Relaxed structures from a DFT study of Si on P's site at the coherent twin boundary on (111) in InP (F-43m); a rotation twin

They can include metastable forms, forms that only their symmetry keeps from distorting, and reference structures, such as a clean host or a free molecule. Many lattices were held, and may come from another functional. Learned potentials proposed many of the starting structures, and made any amorphous part.

A periodic cell with the fault and a point defect at one site (120 In, 119 P and 1 Si atoms, charge -1), relaxed in r2SCAN:
240
Lattice="12.6145 -7.283 0 0 14.566 0 0 0 34.3467" pbc="T T T"
P 6.307 -3.641 2.566
P 10.512 -3.641 2.566
P 0 0 2.565
P 4.205 0.001 2.566
P 8.41 0 2.563
P 2.103 3.642 2.566
P 6.309 3.642 2.566
P 10.513 3.642 2.566
P 0 7.282 2.566
P 4.205 7.283 2.563
P 8.41 7.284 2.566
P 2.103 10.925 2.566
In 8.409 -4.854 3.428
In 2.103 -1.213 3.428
In 6.309 -1.213 3.427
In 10.512 -1.213 3.427
In 0.001 2.428 3.428
In 4.206 2.429 3.428
In 8.411 2.427 3.427
In 2.104 6.07 3.427
In 6.307 6.07 3.427
In 10.513 6.07 3.429
In 0.001 9.71 3.428
In 4.205 9.71 3.427
P 8.409 -4.855 5.998
P 2.103 -1.214 5.998
P 6.31 -1.212 5.996
P 10.51 -1.212 5.996
P 0 2.429 5.998
P 4.206 2.428 5.998
P 8.41 2.425 5.997
P 2.105 6.071 5.996
P 6.305 6.071 5.997
P 10.512 6.069 5.998
P 0 9.709 5.998
P 4.205 9.707 5.996
In 10.511 -6.068 6.866
In 4.209 -2.43 6.859
In 8.411 -2.428 6.869
In 2.104 1.215 6.866
In 6.307 1.214 6.869
In 10.513 1.215 6.869
In 0 4.86 6.859
In 4.205 4.855 6.869
In 8.406 4.853 6.859
In 2.103 8.498 6.869
In 6.308 8.497 6.869
In 0 12.137 6.866
P 10.513 -6.07 9.439
P 4.214 -2.433 9.431
P 8.412 -2.429 9.445
P 2.101 1.213 9.439
P 6.305 1.212 9.445
P 10.512 1.216 9.445
P 8.401 4.85 9.431
P 0 4.865 9.431
P 4.202 4.854 9.445
P 2.102 8.499 9.445
P 6.31 8.495 9.445
P 0 12.139 9.439
In 8.414 -4.858 10.311
In 2.112 -1.22 10.296
In 6.308 -1.216 10.308
In 10.514 -1.212 10.308
In 0 2.439 10.296
In 4.2 2.425 10.311
In 8.407 2.428 10.308
In 2.101 6.071 10.308
In 6.306 6.066 10.308
In 10.502 6.063 10.296
In 0 9.715 10.311
In 4.207 9.711 10.308
P 8.415 -4.858 12.88
P 2.103 -1.215 12.85
P 6.306 -1.214 12.876
P 10.513 -1.215 12.876
P 0 2.429 12.85
P 4.199 2.424 12.881
P 8.41 2.429 12.876
P 2.101 6.068 12.876
P 6.309 6.069 12.876
P 10.511 6.069 12.851
P 0 9.717 12.881
P 4.204 9.712 12.876
In 6.311 -3.644 13.736
In 10.524 -3.647 13.745
In 4.194 -0.008 13.745
In 8.409 0 13.733
In 2.09 3.636 13.745
In 6.303 3.639 13.736
In 10.51 3.655 13.744
In 0 7.287 13.736
In 4.205 7.283 13.733
In 8.42 7.275 13.744
In 2.104 10.938 13.744
In 0 0 13.761
P 6.299 -3.637 16.31
P 10.491 -3.632 16.317
Si 0 0 16.311
P 4.224 0.012 16.317
P 8.409 0 16.306
P 6.315 3.646 16.31
P 10.513 3.618 16.316
P 2.123 3.652 16.317
P 0 7.274 16.31
P 4.204 7.283 16.306
P 8.389 7.295 16.317
P 2.101 10.901 16.316
In 10.533 -6.082 17.154
In 4.19 -2.42 17.152
In 8.401 -2.422 17.16
In 2.081 1.201 17.155
In 6.317 1.217 17.16
In 10.51 1.203 17.16
In -0.001 4.839 17.152
In 4.213 4.862 17.16
In 8.423 4.863 17.152
In 2.104 8.486 17.16
In 6.297 8.5 17.16
In -0.001 12.163 17.155
P 4.198 -2.424 19.737
P 8.402 -2.427 19.742
P 6.311 1.219 19.743
P 10.514 1.207 19.742
P 0 4.847 19.737
P 4.212 4.856 19.743
P 8.416 4.859 19.737
P 2.099 8.49 19.742
P 6.303 8.502 19.743
P 10.491 -6.057 19.751
P 2.123 1.226 19.751
P 0 12.114 19.751
In 8.404 -4.853 20.607
In 2.089 -1.207 20.584
In 6.301 -1.211 20.589
In 10.512 -1.221 20.589
In 0 2.413 20.584
In 4.21 2.43 20.607
In 8.415 2.431 20.589
In 2.102 6.062 20.589
In 6.313 6.072 20.589
In 10.524 6.076 20.584
In -0.001 9.704 20.607
In 4.198 9.714 20.589
P 8.401 -4.851 23.187
P 2.102 -1.214 23.171
P 6.304 -1.212 23.172
P 10.511 -1.217 23.172
P 0 2.428 23.171
P 4.213 2.432 23.187
P 8.413 2.429 23.172
P 2.103 6.066 23.172
P 6.31 6.071 23.172
P 10.512 6.069 23.171
P 0 9.701 23.187
P 4.202 9.712 23.172
In 6.3 -3.637 24.036
In 10.512 -3.644 24.031
In 0 0 24.028
In 4.202 0.001 24.031
In 8.409 0 24.027
In 2.102 3.639 24.031
In 6.314 3.646 24.036
In 10.514 3.643 24.031
In 0 7.275 24.036
In 4.205 7.283 24.027
In 8.412 7.284 24.031
In 2.1 10.926 24.031
P 6.305 -3.64 26.622
P 10.512 -3.642 26.618
P 0 0 26.617
P 4.205 0 26.618
P 8.41 0 26.615
P 2.103 3.641 26.618
P 6.311 3.643 26.622
P 10.513 3.642 26.618
P 0 7.28 26.622
P 4.205 7.283 26.615
P 8.41 7.283 26.618
P 2.102 10.925 26.618
In 8.409 -4.854 27.469
In 2.102 -1.213 27.471
In 6.307 -1.212 27.472
In 10.511 -1.215 27.472
In 0 2.427 27.471
In 4.206 2.428 27.469
In 8.412 2.427 27.472
In 2.104 6.068 27.472
In 6.308 6.071 27.472
In 10.513 6.07 27.471
In 0 9.71 27.469
In 4.203 9.71 27.472
P 8.41 -4.855 30.047
P 2.103 -1.213 30.048
P 6.308 -1.213 30.049
P 10.512 -1.214 30.049
P 0.001 2.428 30.048
P 4.205 2.428 30.047
P 8.411 2.428 30.049
P 2.104 6.069 30.049
P 6.308 6.07 30.049
P 10.513 6.07 30.048
P 0.001 9.711 30.047
P 4.205 9.711 30.049
In 10.512 -6.068 30.905
In 4.205 -2.427 30.904
In 8.41 -2.428 30.905
In 2.103 1.214 30.905
In 6.308 1.215 30.905
In 10.513 1.214 30.905
In 0.001 4.855 30.904
In 4.206 4.855 30.905
In 8.411 4.856 30.904
In 2.102 8.497 30.905
In 6.308 8.498 30.905
In 0.001 12.138 30.905
P 10.513 -6.069 33.48
P 4.205 -2.427 33.48
P 8.41 -2.428 33.48
P 2.103 1.214 33.48
P 6.307 1.215 33.48
P 10.513 1.214 33.48
P 0.001 4.855 33.48
P 4.206 4.855 33.48
P 8.411 4.856 33.48
P 2.103 8.497 33.48
P 6.308 8.498 33.48
P 0.001 12.138 33.48
In 6.308 -3.641 34.34
In 10.513 -3.641 34.34
In 0.001 0 34.339
In 4.206 0 34.34
In 8.41 0 34.337
In 2.103 3.642 34.34
In 6.308 3.642 34.34
In 10.513 3.642 34.34
In 0.001 7.283 34.34
In 4.206 7.283 34.337
In 8.411 7.283 34.34
In 2.103 10.925 34.34
